Relaxed structures: Fm-3m Al(100) on Cmcm CrB(010)

1 cell of Al(100) on 1 of CrB(010), with [01-1] along [001]; the film is strained by +3.3% and +3.0% in the plane and −3.0% along its normal. The learned potential PET-MAD placed the film on the substrate, for up to three pairs of terminations. DFT then relaxed up to 6 Å on each side of the interface, with the rest of the substrate held and the rest of the film rigid, and the same atoms of each slab alone.

The interface (Al6B6Cr6), relaxed in r2SCAN+rVV10:
18
Lattice="2.8986 0 0 0 2.9047 0 0 0 34.56" pbc="T T F"
Cr 2.173 2.903 6.597
B 0.725 1.45 7.027
B 2.174 1.452 8.113
Cr 0.726 0.002 8.759
Cr 2.175 1.453 10.362
B 0.725 0 10.985
B 2.174 0 12.002
Cr 0.725 1.452 12.635
Cr 2.175 0.001 14.249
B 0.725 1.453 14.898
B 2.175 1.453 15.897
Cr 0.726 0.001 16.493
Al 2.176 1.454 18.203
Al 0.729 0.004 20.162
Al 2.18 1.457 22.094
Al 0.731 0.005 24.085
Al 2.18 1.456 26.045
Al 0.728 0.002 28.023

The strained slab of Fm-3m Al(100) alone (Al6), relaxed in r2SCAN+rVV10:
6
Lattice="2.8986 0 0 0 2.9047 0 0 0 23.04" pbc="T T F"
Al 2.187 1.462 6.595
Al 0.738 0.01 8.539
Al 2.187 1.463 10.439
Al 0.739 0.011 12.504
Al 2.187 1.463 14.464
Al 0.736 0.008 16.442

The interface (Al6B6Cr6), relaxed in r2SCAN+rVV10:
18
Lattice="2.8986 0 0 0 2.9047 0 0 0 35.84" pbc="T T F"
B 2.176 0 7.055
Cr 0.727 1.452 7.407
Cr 2.174 2.903 9.132
B 0.724 1.451 9.684
B 2.173 1.452 10.742
Cr 0.725 0 11.359
Cr 2.174 1.453 12.984
B 0.725 0.001 13.621
B 2.175 0.001 14.644
Cr 0.725 1.453 15.234
Cr 2.175 0.001 16.924
B 0.726 1.454 17.374
Al 0.728 0.002 19.106
Al 2.18 1.456 21.06
Al 0.731 0.004 22.947
Al 2.182 1.458 24.941
Al 0.732 0.005 26.901
Al 2.179 1.455 28.879
